Relaxed structures: Ba0.5Sr0.5TiO3/Na0.5Ag0.5TaO3 on K0.5Ag0.5TaO3(001)

Each layer is strained to the substrate's lattice, and an alloy is one ordered cell. In a superlattice, the layers' middles were held while the interfaces relaxed.

A superlattice of the two layers (Ag6Ba5Na7O72Sr6Ta13Ti11), relaxed in r2SCAN:
120
Lattice="5.598 0 0 0 5.598 0 0 0 47.0061" pbc="T T T"
O 4.243 1.394 0.08
O 4.259 4.174 0.191
O 0.053 0.04 1.99
Sr 0.013 2.782 2.008
O 2.715 2.764 1.966
Ba 2.799 5.589 1.988
Ti 0.075 0 3.923
O 4.178 1.431 3.938
O 4.178 4.161 3.915
O 1.341 1.417 3.989
Ti 2.868 2.792 3.972
O 1.339 4.178 3.961
Sr 0.026 2.8 5.933
O 2.794 2.804 5.916
Ba 2.812 5.596 5.924
O 5.577 5.589 5.927
Ti 0 0 7.887
O 1.378 1.421 7.887
O 4.22 1.421 7.887
Ti 2.799 2.799 7.887
O 1.378 4.177 7.887
O 4.22 4.177 7.887
O 0 0 9.859
Ba 2.799 0 9.859
Sr 0 2.799 9.859
O 2.799 2.799 9.859
Ti 0 0 11.831
O 1.378 1.421 11.831
O 4.22 1.421 11.83
Ti 2.799 2.799 11.831
O 1.378 4.177 11.831
O 4.22 4.177 11.83
O 0 0 13.802
Ba 2.799 0 13.802
Sr 0 2.799 13.802
O 2.799 2.799 13.802
Ti 0.075 0.024 15.776
O 1.336 1.412 15.757
O 4.185 1.427 15.79
Ti 2.87 2.819 15.779
O 1.339 4.182 15.761
O 4.178 4.167 15.798
O 2.72 2.781 17.745
Sr 0.033 2.852 17.726
Ba 2.814 0.033 17.774
O 0.035 5.586 17.752
O 4.226 4.124 19.629
Ti 0 0.122 19.712
O 4.252 1.398 19.671
Ti 2.821 2.918 19.708
O 1.377 1.368 19.816
O 1.407 4.136 19.776
Na 2.804 0.156 21.525
Sr 5.595 2.888 21.528
O 2.971 2.766 21.686
O 5.409 5.513 21.686
O 1.22 1.55 23.402
O 1.562 4.342 23.476
Ta 5.578 0.058 23.616
Ta 2.788 2.849 23.615
O 4.007 1.192 23.737
O 4.386 3.983 23.792
Na 2.736 0.037 25.609
O 0.28 0.098 25.582
O 2.514 2.719 25.582
Ag 5.594 2.761 25.605
O 4.323 4.065 27.24
O 4.033 1.234 27.404
Ta 5.519 0.002 27.521
Ta 2.726 2.827 27.54
O 1.571 4.37 27.666
O 1.277 1.517 27.809
Na 2.752 0.063 29.486
Ag 5.582 2.826 29.485
O 3.123 2.881 29.479
O 5.303 5.432 29.479
O 1.293 1.506 31.117
O 1.55 4.347 31.304
Ta 0 0 31.427
Ta 2.799 2.799 31.427
O 4.048 1.251 31.549
O 4.305 4.092 31.736
O 0.302 0.166 33.374
O 2.475 2.695 33.374
Ag 0.001 2.763 33.374
Na 2.813 5.562 33.374
O 4.305 4.092 35.012
O 4.048 1.251 35.199
Ta 0 0 35.321
Ta 2.799 2.799 35.321
O 1.55 4.347 35.444
O 1.293 1.506 35.631
Na 2.785 0.036 37.269
Ag 5.597 2.835 37.269
O 3.123 2.903 37.269
O 5.296 5.432 37.269
O 1.27 1.529 38.893
O 1.575 4.376 39.101
Ta 2.772 2.706 39.194
Ta 5.592 5.502 39.23
O 4.021 1.23 39.322
O 4.329 4.07 39.529
O 2.482 2.718 41.149
O 0.277 0.211 41.158
Ag 5.559 2.698 41.162
Na 2.807 5.432 41.156
O 4.339 4.063 42.813
O 4 1.217 43.005
Ta 2.764 2.698 43.084
Ta 0.001 5.497 43.11
O 1.587 4.391 43.181
O 1.243 1.558 43.41
O 3.066 2.938 45.029
Na 2.77 5.53 45.037
Ag 5.586 2.77 45.124
O 5.378 5.467 45.055
O 1.44 1.383 46.889
Ta 2.776 2.778 46.943
Ti 5.527 5.553 46.942
O 1.432 4.202 46.987
